Relaxed structures: P-6m2 NbN(10-11) on Fm-3m Li2Se(111)

8 cells of NbN(10-11) on 6 of Li2Se(111), with [11-2-3] along [10-1]; the film is strained by +2.4% and −0.7% in the plane and −0.3% along its normal. The learned potential PET-MAD placed the film on the substrate, for up to three pairs of terminations. DFT then relaxed up to 6 Å on each side of the interface, with the rest of the substrate held and the rest of the film rigid, and the same atoms of each slab alone.

The interface (72 Li, 56 N, 56 Nb and 36 Se atoms), relaxed in r2SCAN+rVV10:
220
Lattice="4.2101 0 0 0 21.8761 0 0 0 46.08" pbc="T T F"
Li 0.002 0.001 6.99
Li 2.107 3.648 6.99
Li 0.002 7.293 6.99
Li 2.107 10.94 6.99
Li 0.002 14.586 6.99
Li 2.107 18.232 6.99
Se 2.106 1.215 7.663
Se 0.001 4.861 7.663
Se 2.106 8.507 7.663
Se 0.001 12.153 7.663
Se 2.106 15.799 7.663
Se 0.001 19.445 7.663
Li 0.004 2.435 8.56
Li 2.109 6.081 8.56
Li 0.004 9.727 8.56
Li 2.109 13.373 8.56
Li 0.004 17.019 8.56
Li 2.109 20.665 8.56
Li 2.104 1.214 10.252
Li 4.209 4.86 10.252
Li 2.104 8.506 10.252
Li 4.209 12.152 10.252
Li 2.104 15.798 10.252
Li 4.209 19.444 10.252
Se 4.207 2.43 11.123
Se 2.102 6.076 11.123
Se 4.207 9.722 11.123
Se 2.102 13.368 11.123
Se 4.207 17.014 11.123
Se 2.102 20.66 11.123
Li 0 0 11.965
Li 2.105 3.646 11.965
Li 0 7.292 11.965
Li 2.105 10.938 11.965
Li 0 14.584 11.965
Li 2.105 18.23 11.965
Li 0 2.431 13.683
Li 2.105 6.077 13.683
Li 0 9.723 13.683
Li 2.105 13.369 13.683
Li 0 17.015 13.683
Li 2.105 20.661 13.683
Se 0 0 14.543
Se 2.105 3.646 14.543
Se 0 7.292 14.543
Se 2.105 10.938 14.543
Se 0 14.584 14.543
Se 2.105 18.23 14.543
Li 2.105 1.215 15.402
Li 0 4.861 15.402
Li 2.105 8.507 15.402
Li 0 12.153 15.402
Li 2.105 15.799 15.402
Li 0 19.445 15.402
Li 0 0 17.121
Li 2.105 3.646 17.121
Li 0 7.292 17.121
Li 2.105 10.938 17.121
Li 0 14.584 17.121
Li 2.105 18.23 17.121
Se 2.105 1.215 17.98
Se 0 4.861 17.98
Se 2.105 8.507 17.98
Se 0 12.153 17.98
Se 2.105 15.799 17.98
Se 0 19.445 17.98
Li 0 2.431 18.84
Li 2.105 6.077 18.84
Li 0 9.723 18.84
Li 2.105 13.369 18.84
Li 0 17.015 18.84
Li 2.105 20.661 18.84
Li 2.105 1.215 20.558
Li 0 4.861 20.558
Li 2.105 8.507 20.558
Li 0 12.153 20.558
Li 2.105 15.799 20.558
Li 0 19.445 20.558
Se 0.112 2.439 21.406
Se 2.144 6.05 21.419
Se 4.125 9.645 21.443
Se 2.018 13.362 21.4
Se 2.142 20.659 21.438
Se 4.145 17.057 21.46
Li 0.039 7.28 21.949
Li 3.996 14.649 22.22
Li 0.062 0.034 22.291
Li 2.273 3.573 22.293
Li 1.999 18.244 22.316
Li 3.126 11.483 23.019
Li 1.408 9.266 23.455
Li 2.7 5.934 23.87
Li 1.375 13.477 23.906
Li 2.231 20.672 23.992
Li 0.434 2.401 24.084
Li 3.864 16.995 24.096
Se 3.51 14.595 24.726
Se 2.721 3.714 24.823
Se 0.778 11.193 24.793
Se 0.277 21.855 24.86
Se 1.807 18.254 25.102
Se 1.53 7.48 25.245
Li 2.521 1.266 25.74
Li 0.718 5.073 25.761
Li 3.68 8.797 25.78
Li 2.798 12.191 25.777
Li 3.858 19.423 25.777
Li 1.363 15.558 25.864
Nb 3.529 3.37 27.545
Nb 3.575 14.374 27.527
Nb 0.375 0.721 27.577
Nb 2.55 6.216 27.592
Nb 1.51 8.987 27.596
Nb 0.472 11.639 27.575
Nb 2.621 17.135 27.612
Nb 1.564 19.888 27.582
N 0.432 5.4 27.782
N 3.66 8.208 27.819
N 1.526 13.609 27.845
N 0.492 16.343 27.825
N 3.725 19.14 27.796
N 1.446 2.626 27.894
N 2.599 10.888 27.862
N 2.544 21.834 27.866
Nb 2.448 1.463 29.427
Nb 1.392 4.204 29.385
Nb 0.363 6.95 29.39
Nb 3.548 9.685 29.424
Nb 2.488 12.416 29.413
Nb 1.434 15.144 29.394
Nb 0.4 17.888 29.402
Nb 3.556 20.61 29.414
N 0.364 0.69 29.741
N 3.508 3.426 29.711
N 2.474 6.171 29.704
N 1.435 8.892 29.727
N 0.389 11.64 29.739
N 3.547 14.37 29.715
N 2.51 17.106 29.725
N 1.453 19.827 29.714
Nb 0.309 2.237 31.325
Nb 3.469 4.968 31.311
Nb 2.427 7.705 31.319
Nb 1.381 10.446 31.327
Nb 0.328 13.179 31.32
Nb 3.488 15.905 31.318
Nb 2.442 18.641 31.321
Nb 1.378 21.376 31.327
N 2.409 1.452 31.637
N 1.353 4.187 31.619
N 0.306 6.918 31.624
N 3.471 9.654 31.637
N 2.419 12.392 31.634
N 1.368 15.126 31.625
N 0.32 17.859 31.63
N 3.474 20.59 31.633
Nb 3.422 0.263 33.217
Nb 2.37 2.998 33.217
Nb 1.317 5.732 33.217
Nb 0.265 8.466 33.217
Nb 3.422 11.201 33.217
Nb 2.37 13.936 33.217
Nb 1.317 16.67 33.217
Nb 0.265 19.405 33.217
N 0.257 2.213 33.532
N 3.415 4.948 33.532
N 2.362 7.682 33.532
N 1.31 10.417 33.532
N 0.257 13.151 33.532
N 3.415 15.886 33.532
N 2.362 18.62 33.532
N 1.31 21.355 33.532
Nb 1.265 1.026 35.118
Nb 0.213 3.76 35.118
Nb 3.37 6.495 35.118
Nb 2.318 9.229 35.118
Nb 1.265 11.964 35.118
Nb 0.213 14.698 35.118
Nb 3.37 17.433 35.118
Nb 2.318 20.167 35.118
N 3.353 0.24 35.427
N 2.301 2.975 35.427
N 1.248 5.709 35.427
N 0.196 8.444 35.427
N 3.353 11.178 35.427
N 2.301 13.913 35.427
N 1.248 16.647 35.427
N 0.196 19.382 35.427
Nb 3.302 1.784 37.037
Nb 2.249 4.519 37.037
Nb 1.197 7.253 37.037
Nb 0.144 9.988 37.037
Nb 3.302 12.722 37.037
Nb 2.249 15.457 37.037
Nb 1.197 18.191 37.037
Nb 0.144 20.926 37.037
N 1.199 1.002 37.333
N 0.146 3.736 37.333
N 3.304 6.471 37.333
N 2.251 9.205 37.333
N 1.199 11.94 37.333
N 0.146 14.675 37.333
N 3.304 17.409 37.333
N 2.251 20.143 37.333
Nb 1.212 2.569 38.9
Nb 0.16 5.303 38.9
Nb 3.317 8.038 38.9
Nb 2.264 10.772 38.9
Nb 1.212 13.507 38.9
Nb 0.16 16.241 38.9
Nb 3.317 18.976 38.9
Nb 2.264 21.71 38.9
N 3.126 1.725 39.146
N 2.073 4.46 39.146
N 1.021 7.194 39.146
N 4.178 9.928 39.146
N 3.126 12.663 39.146
N 2.073 15.398 39.146
N 1.021 18.132 39.146
N 4.178 20.867 39.146

The strained slab of P-6m2 NbN(10-11) alone (56 N and 56 Nb atoms), relaxed in r2SCAN+rVV10:
112
Lattice="4.2101 0 0 0 21.8761 0 0 0 25.6" pbc="T T F"
Nb 0.482 0.7 6.994
Nb 3.64 3.435 6.994
Nb 2.587 6.169 6.994
Nb 1.535 8.904 6.994
Nb 0.482 11.638 6.994
Nb 3.639 14.373 6.994
Nb 2.587 17.107 6.994
Nb 1.534 19.842 6.994
N 1.575 2.658 7.314
N 0.523 5.392 7.314
N 3.68 8.127 7.315
N 2.628 10.861 7.315
N 1.575 13.596 7.314
N 0.522 16.33 7.315
N 3.68 19.065 7.315
N 2.627 21.799 7.315
Nb 2.536 1.459 8.842
Nb 1.483 4.193 8.842
Nb 0.431 6.928 8.842
Nb 3.588 9.662 8.842
Nb 2.536 12.397 8.842
Nb 1.483 15.131 8.842
Nb 0.431 17.866 8.842
Nb 3.588 20.6 8.842
N 0.437 0.681 9.134
N 3.594 3.416 9.134
N 2.542 6.15 9.134
N 1.489 8.885 9.134
N 0.437 11.619 9.134
N 3.594 14.354 9.134
N 2.542 17.088 9.134
N 1.489 19.823 9.134
Nb 0.367 2.217 10.75
Nb 3.525 4.951 10.75
Nb 2.472 7.686 10.75
Nb 1.42 10.421 10.75
Nb 0.367 13.155 10.75
Nb 3.525 15.889 10.75
Nb 2.472 18.624 10.75
Nb 1.42 21.359 10.75
N 2.465 1.435 11.062
N 1.413 4.169 11.062
N 0.36 6.904 11.062
N 3.518 9.638 11.062
N 2.465 12.373 11.062
N 1.413 15.107 11.062
N 0.36 17.842 11.062
N 3.518 20.576 11.062
Nb 3.468 0.246 12.647
Nb 2.416 2.98 12.647
Nb 1.363 5.715 12.647
Nb 0.311 8.449 12.647
Nb 3.468 11.184 12.647
Nb 2.416 13.918 12.647
Nb 1.363 16.653 12.647
Nb 0.311 19.387 12.647
N 0.303 2.196 12.962
N 3.461 4.93 12.962
N 2.408 7.665 12.962
N 1.355 10.399 12.962
N 0.303 13.134 12.962
N 3.461 15.868 12.962
N 2.408 18.603 12.962
N 1.355 21.337 12.962
Nb 1.311 1.008 14.548
Nb 0.259 3.743 14.548
Nb 3.416 6.477 14.548
Nb 2.364 9.212 14.548
Nb 1.311 11.946 14.548
Nb 0.259 14.681 14.548
Nb 3.416 17.415 14.548
Nb 2.364 20.15 14.548
N 3.399 0.223 14.857
N 2.346 2.957 14.857
N 1.294 5.692 14.857
N 0.241 8.426 14.857
N 3.399 11.161 14.857
N 2.346 13.895 14.857
N 1.294 16.63 14.857
N 0.241 19.364 14.857
Nb 3.348 1.767 16.467
Nb 2.295 4.501 16.467
Nb 1.243 7.236 16.467
Nb 0.19 9.97 16.467
Nb 3.348 12.705 16.467
Nb 2.295 15.439 16.467
Nb 1.243 18.174 16.467
Nb 0.19 20.908 16.467
N 1.244 0.985 16.763
N 0.192 3.719 16.763
N 3.35 6.454 16.763
N 2.297 9.188 16.763
N 1.244 11.923 16.763
N 0.192 14.657 16.763
N 3.35 17.392 16.763
N 2.297 20.126 16.763
Nb 1.258 2.551 18.33
Nb 0.205 5.286 18.33
Nb 3.363 8.021 18.33
Nb 2.31 10.755 18.33
Nb 1.258 13.49 18.33
Nb 0.205 16.224 18.33
Nb 3.363 18.959 18.33
Nb 2.31 21.693 18.33
N 3.172 1.708 18.576
N 2.119 4.442 18.576
N 1.067 7.177 18.576
N 0.014 9.911 18.576
N 3.172 12.646 18.576
N 2.119 15.38 18.576
N 1.067 18.115 18.576
N 0.014 20.849 18.576
